Relaxed structures: R-3m RbErO2(0001) on P42/mnm TiO2(100)

8 cells of RbErO2(0001) on 6 of TiO2(100), with [1-100] along [001]; the film is strained by +0.5% and −0.3% in the plane and −0.1% along its normal. The learned potential PET-MAD placed the film on the substrate, for up to three pairs of terminations. DFT then relaxed up to 6 Å on each side of the interface, with the rest of the substrate held and the rest of the film rigid, and the same atoms of each slab alone.

The interface (24 Er, 144 O, 24 Rb and 48 Ti atoms), relaxed in r2SCAN+rVV10:
240
Lattice="5.9148 0 0 0 13.7624 0 0 0 53.76" pbc="T T F"
O 2.956 1.715 7.068
O 5.913 1.715 7.068
O 2.956 6.302 7.068
O 5.913 6.302 7.068
O 2.956 10.89 7.068
O 5.913 10.89 7.068
Ti 1.475 2.211 8.043
Ti 4.433 2.211 8.043
Ti 1.475 6.798 8.043
Ti 4.433 6.798 8.043
Ti 1.475 11.386 8.043
Ti 4.433 11.386 8.043
O 0.003 3.413 8.824
O 2.96 3.413 8.824
O 0.003 8 8.824
O 2.96 8 8.824
O 0.003 12.588 8.824
O 2.96 12.588 8.824
O 1.48 1.005 9.411
O 4.437 1.005 9.411
O 1.48 5.592 9.411
O 4.437 5.592 9.411
O 1.48 10.18 9.411
O 4.437 10.18 9.411
Ti 2.948 4.555 10.284
Ti 5.905 4.555 10.284
Ti 2.948 9.142 10.284
Ti 5.905 9.142 10.284
Ti 2.948 13.73 10.284
Ti 5.905 13.73 10.284
O 1.478 3.74 11.179
O 4.436 3.74 11.179
O 1.478 8.327 11.179
O 4.436 8.327 11.179
O 1.478 12.915 11.179
O 4.436 12.915 11.179
O 0.001 1.45 11.693
O 2.958 1.45 11.693
O 0.001 6.037 11.693
O 2.958 6.037 11.693
O 0.001 10.625 11.693
O 2.958 10.625 11.693
Ti 1.479 2.294 12.598
Ti 4.436 2.294 12.598
Ti 1.479 6.881 12.598
Ti 4.436 6.881 12.598
Ti 1.479 11.469 12.598
Ti 4.436 11.469 12.598
O 0 3.192 13.496
O 2.957 3.192 13.496
O 0 7.779 13.496
O 2.957 7.779 13.496
O 0 12.367 13.496
O 2.957 12.367 13.496
O 1.479 0.898 13.993
O 4.436 0.898 13.993
O 1.479 5.485 13.993
O 4.436 5.485 13.993
O 1.479 10.073 13.993
O 4.436 10.073 13.993
Ti 0 0 14.892
Ti 2.957 0 14.892
Ti 0 4.588 14.892
Ti 2.957 4.588 14.892
Ti 0 9.175 14.892
Ti 2.957 9.175 14.892
O 1.479 3.689 15.789
O 4.436 3.689 15.789
O 1.479 8.277 15.789
O 4.436 8.277 15.789
O 1.479 12.864 15.789
O 4.436 12.864 15.789
O 0 1.396 16.287
O 2.957 1.396 16.287
O 0 5.983 16.287
O 2.957 5.983 16.287
O 0 10.571 16.287
O 2.957 10.571 16.287
Ti 1.479 2.294 17.185
Ti 4.436 2.294 17.185
Ti 1.479 6.881 17.185
Ti 4.436 6.881 17.185
Ti 1.479 11.469 17.185
Ti 4.436 11.469 17.185
O 0 3.192 18.083
O 2.957 3.192 18.083
O 0 7.779 18.083
O 2.957 7.779 18.083
O 0 12.367 18.083
O 2.957 12.367 18.083
O 1.479 0.898 18.581
O 4.436 0.898 18.581
O 1.479 5.485 18.581
O 4.436 5.485 18.581
O 1.479 10.073 18.581
O 4.436 10.073 18.581
Ti 0 0 19.479
Ti 2.957 0 19.479
Ti 0 4.588 19.479
Ti 2.957 4.588 19.479
Ti 0 9.175 19.479
Ti 2.957 9.175 19.479
O 1.48 3.731 20.405
O 4.434 3.731 20.405
O 1.48 8.319 20.405
O 4.434 8.319 20.405
O 1.48 12.903 20.403
O 4.435 12.903 20.403
O 0 1.43 20.915
O 2.958 1.436 20.91
O 0 6.021 20.915
O 2.958 6.027 20.91
O 0 10.601 20.915
O 2.957 10.607 20.91
Ti 1.483 2.282 21.779
Ti 4.435 2.281 21.778
Ti 1.483 6.875 21.777
Ti 4.435 6.873 21.776
Ti 1.482 11.453 21.777
Ti 4.433 11.453 21.777
O 0 3.295 22.689
O 2.957 3.299 22.716
O 0 7.884 22.694
O 2.958 7.89 22.722
O 0 12.466 22.683
O 2.958 12.472 22.709
O 1.484 1.103 23.259
O 4.431 1.103 23.258
O 1.485 5.697 23.256
O 4.43 5.697 23.256
O 1.485 10.278 23.263
O 4.43 10.279 23.263
Ti 0 4.55 23.989
Ti 0 9.132 24.002
Ti 0 13.713 23.988
Ti 2.958 4.529 24.055
Ti 2.958 9.112 24.067
Ti 2.958 13.693 24.055
O 1.457 4.089 25.074
O 4.458 4.088 25.075
O 1.455 8.67 25.092
O 4.46 8.671 25.093
O 1.458 13.238 25.067
O 4.457 13.241 25.069
Rb 5.911 3.541 27.627
Rb 5.913 7.028 27.552
Rb 5.905 10.452 27.599
Rb 5.912 0.099 27.659
O 1.025 8.726 29.545
O 1.029 1.835 29.584
O 1.028 5.281 29.555
O 4.107 7.001 29.64
O 4.107 10.447 29.65
O 1.026 12.16 29.571
O 4.101 0.12 29.679
O 4.101 3.554 29.671
Er 2.087 0.118 30.624
Er 2.086 3.562 30.613
Er 2.087 7.002 30.592
Er 2.088 10.44 30.604
Er 5.027 5.285 30.725
Er 5.026 8.719 30.722
Er 5.025 12.158 30.746
Er 5.025 1.841 30.751
O 3.024 1.842 31.822
O 3.026 5.289 31.803
O 0.132 7.004 31.849
O 3.026 8.719 31.797
O 3.025 12.154 31.816
O 0.129 0.116 31.873
O 0.13 3.567 31.864
O 0.131 10.435 31.858
Rb 4.04 0.119 33.912
Rb 1.082 1.84 33.912
Rb 4.04 3.56 33.912
Rb 1.082 5.28 33.912
Rb 4.04 7.001 33.912
Rb 1.082 8.721 33.912
Rb 4.04 10.441 33.912
Rb 1.082 12.161 33.912
O 2.07 0.119 36.013
O 5.027 1.84 36.013
O 2.07 3.56 36.013
O 5.027 5.28 36.013
O 2.07 7.001 36.013
O 5.027 8.721 36.013
O 2.07 10.441 36.013
O 5.027 12.162 36.013
Er 0.097 0.119 37.142
Er 3.054 1.84 37.142
Er 0.097 3.56 37.142
Er 3.054 5.28 37.142
Er 0.097 7.001 37.142
Er 3.054 8.721 37.142
Er 0.097 10.441 37.142
Er 3.054 12.162 37.142
O 4.038 0.119 38.272
O 1.081 1.84 38.272
O 4.038 3.56 38.272
O 1.081 5.28 38.272
O 4.038 7.001 38.272
O 1.081 8.721 38.272
O 4.038 10.441 38.272
O 1.081 12.161 38.272
Rb 2.068 0.119 40.373
Rb 5.025 1.84 40.373
Rb 2.068 3.56 40.373
Rb 5.025 5.28 40.373
Rb 2.068 7.001 40.373
Rb 5.025 8.721 40.373
Rb 2.068 10.441 40.373
Rb 5.025 12.161 40.373
O 0.055 0.117 42.425
O 0.055 3.558 42.425
O 0.055 6.998 42.425
O 0.055 10.439 42.425
O 3.082 1.838 42.475
O 3.082 5.278 42.475
O 3.082 8.719 42.475
O 3.082 12.159 42.475
Er 1.084 1.837 43.561
Er 1.084 5.278 43.561
Er 1.084 8.718 43.561
Er 1.084 12.159 43.561
Er 4.018 0.117 43.704
Er 4.018 3.558 43.704
Er 4.018 6.998 43.704
Er 4.018 10.439 43.704
O 2.003 0.118 44.707
O 2.003 3.558 44.707
O 2.003 6.999 44.707
O 2.003 10.439 44.707
O 5.08 1.838 44.811
O 5.08 5.278 44.811
O 5.08 8.719 44.811
O 5.08 12.16 44.811
Rb 0.21 0.118 46.656
Rb 0.21 3.559 46.656
Rb 0.21 6.999 46.656
Rb 0.21 10.44 46.656

The strained slab of R-3m RbErO2(0001) alone (24 Er, 48 O and 24 Rb atoms), relaxed in r2SCAN+rVV10:
96
Lattice="5.9148 0 0 0 13.7624 0 0 0 33.6" pbc="T T F"
Rb 5.888 0.118 7.4
Rb 5.888 3.559 7.4
Rb 5.888 7 7.4
Rb 5.888 10.44 7.4
O 1.016 1.84 9.17
O 1.016 5.28 9.17
O 1.016 8.721 9.17
O 1.016 12.162 9.17
O 4.101 0.12 9.281
O 4.101 3.56 9.281
O 4.101 7.001 9.281
O 4.101 10.441 9.281
Er 2.091 0.12 10.271
Er 2.091 3.56 10.271
Er 2.091 7.001 10.271
Er 2.091 10.441 10.271
Er 5.017 1.84 10.41
Er 5.017 5.28 10.41
Er 5.017 8.721 10.41
Er 5.017 12.162 10.41
O 3.018 1.84 11.444
O 3.018 5.28 11.444
O 3.018 8.721 11.444
O 3.018 12.162 11.444
O 0.132 0.12 11.497
O 0.132 3.56 11.497
O 0.132 7.001 11.497
O 0.132 10.441 11.497
Rb 4.038 0.12 13.57
Rb 1.081 1.84 13.57
Rb 4.038 3.56 13.57
Rb 1.081 5.281 13.57
Rb 4.038 7.001 13.57
Rb 1.081 8.721 13.57
Rb 4.038 10.441 13.57
Rb 1.081 12.162 13.57
O 2.068 0.12 15.672
O 5.026 1.84 15.672
O 2.068 3.561 15.672
O 5.026 5.281 15.672
O 2.068 7.001 15.672
O 5.026 8.721 15.672
O 2.068 10.442 15.672
O 5.026 12.162 15.672
Er 0.095 0.12 16.801
Er 3.053 1.84 16.801
Er 0.095 3.56 16.801
Er 3.053 5.281 16.801
Er 0.095 7.001 16.801
Er 3.053 8.721 16.801
Er 0.095 10.442 16.801
Er 3.053 12.162 16.801
O 4.037 0.12 17.93
O 1.079 1.84 17.93
O 4.037 3.56 17.93
O 1.079 5.281 17.93
O 4.037 7.001 17.93
O 1.079 8.721 17.93
O 4.037 10.441 17.93
O 1.079 12.162 17.93
Rb 2.067 0.12 20.032
Rb 5.024 1.84 20.032
Rb 2.067 3.56 20.032
Rb 5.024 5.281 20.032
Rb 2.067 7.001 20.032
Rb 5.024 8.721 20.032
Rb 2.067 10.441 20.032
Rb 5.024 12.162 20.032
O 0.054 0.118 22.084
O 3.08 1.838 22.134
O 0.054 3.558 22.084
O 3.08 5.279 22.134
O 0.054 6.999 22.084
O 3.08 8.719 22.134
O 0.054 10.439 22.084
O 3.08 12.16 22.134
Er 1.083 1.838 23.22
Er 1.083 5.278 23.22
Er 1.083 8.719 23.22
Er 1.083 12.159 23.22
Er 4.016 0.118 23.362
Er 4.016 3.558 23.362
Er 4.016 6.999 23.362
Er 4.016 10.439 23.362
O 2.001 0.118 24.366
O 2.001 3.559 24.366
O 2.001 6.999 24.366
O 2.001 10.44 24.366
O 5.079 1.838 24.469
O 5.079 5.279 24.469
O 5.079 8.719 24.469
O 5.079 12.16 24.469
Rb 0.209 0.118 26.315
Rb 0.209 3.559 26.315
Rb 0.209 7 26.315
Rb 0.209 10.44 26.315
